Relaxed crystal structures

YAuS2 (P63/mmc), relaxed in r2SCAN+rVV10:
{"group": "P6_3/mmc", "cell": {"a": 4.062, "c": 14.716}, "sites": [["Y", "2a", 0, 0, 0], ["Au", "2c", "1/3", "2/3", 0.25], ["S", "4f", "1/3", "2/3", 0.0951]]}

TlYS2 (P63/mmc), relaxed in r2SCAN+rVV10:
{"group": "P6_3/mmc", "cell": {"a": 3.985, "c": 14.956}, "sites": [["Y", "2a", 0, 0, 0], ["Tl", "2c", "1/3", "2/3", 0.25], ["S", "4f", "1/3", "2/3", 0.6001]]}

AgInO2 (P63/mmc), relaxed in r2SCAN+rVV10:
{"group": "P6_3/mmc", "cell": {"a": 3.267, "c": 12.612}, "sites": [["In", "2a", 0, 0, 0], ["Ag", "2c", "1/3", "2/3", 0.25], ["O", "4f", "1/3", "2/3", 0.0854]]}

CuInO2 (P63/mmc), relaxed in r2SCAN+rVV10:
{"group": "P6_3/mmc", "cell": {"a": 3.292, "c": 11.534}, "sites": [["In", "2a", 0, 0, 0], ["Cu", "2c", "1/3", "2/3", 0.25], ["O", "4f", "1/3", "2/3", 0.0918]]}

CuTaN2 (P63/mmc), relaxed in r2SCAN+rVV10:
{"group": "P6_3/mmc", "cell": {"a": 3.131, "c": 11.577}, "sites": [["Ta", "2a", 0, 0, 0], ["Cu", "2c", "1/3", "2/3", 0.25], ["N", "4f", "1/3", "2/3", 0.0909]]}

AuScS2 (P63/mmc), relaxed in r2SCAN+rVV10:
{"group": "P6_3/mmc", "cell": {"a": 3.758, "c": 14.626}, "sites": [["Sc", "2a", 0, 0, 0], ["Au", "2c", "1/3", "2/3", 0.25], ["S", "4f", "1/3", "2/3", 0.0939]]}

AuScSe2 (P63/mmc), relaxed in r2SCAN+rVV10:
{"group": "P6_3/mmc", "cell": {"a": 3.919, "c": 15.398}, "sites": [["Sc", "2a", 0, 0, 0], ["Au", "2c", "1/3", "2/3", 0.25], ["Se", "4f", "1/3", "2/3", 0.0942]]}

AgNbS2 (P63/mmc), relaxed in r2SCAN+rVV10:
{"group": "P6_3/mmc", "cell": {"a": 3.336, "c": 14.393}, "sites": [["Ag", "2a", 0, 0, 0], ["Nb", "2c", "1/3", "2/3", 0.25], ["S", "4f", "1/3", "2/3", 0.6399]]}

AgRhO2 (P63/mmc), relaxed in r2SCAN+rVV10:
{"group": "P6_3/mmc", "cell": {"a": 3.058, "c": 12.437}, "sites": [["Rh", "2a", 0, 0, 0], ["Ag", "2c", "1/3", "2/3", 0.25], ["O", "4f", "1/3", "2/3", 0.0816]]}

AuGaO2 (P63/mmc), relaxed in r2SCAN+rVV10:
{"group": "P6_3/mmc", "cell": {"a": 2.989, "c": 12.3}, "sites": [["Ga", "2a", 0, 0, 0], ["Au", "2c", "1/3", "2/3", 0.25], ["O", "4f", "1/3", "2/3", 0.0804]]}

CoAuO2 (P63/mmc), relaxed in r2SCAN:
{"group": "P6_3/mmc", "cell": {"a": 2.883, "c": 12.169}, "sites": [["Co", "2a", 0, 0, 0], ["Au", "2c", "1/3", "2/3", 0.25], ["O", "4f", "1/3", "2/3", 0.0778]]}
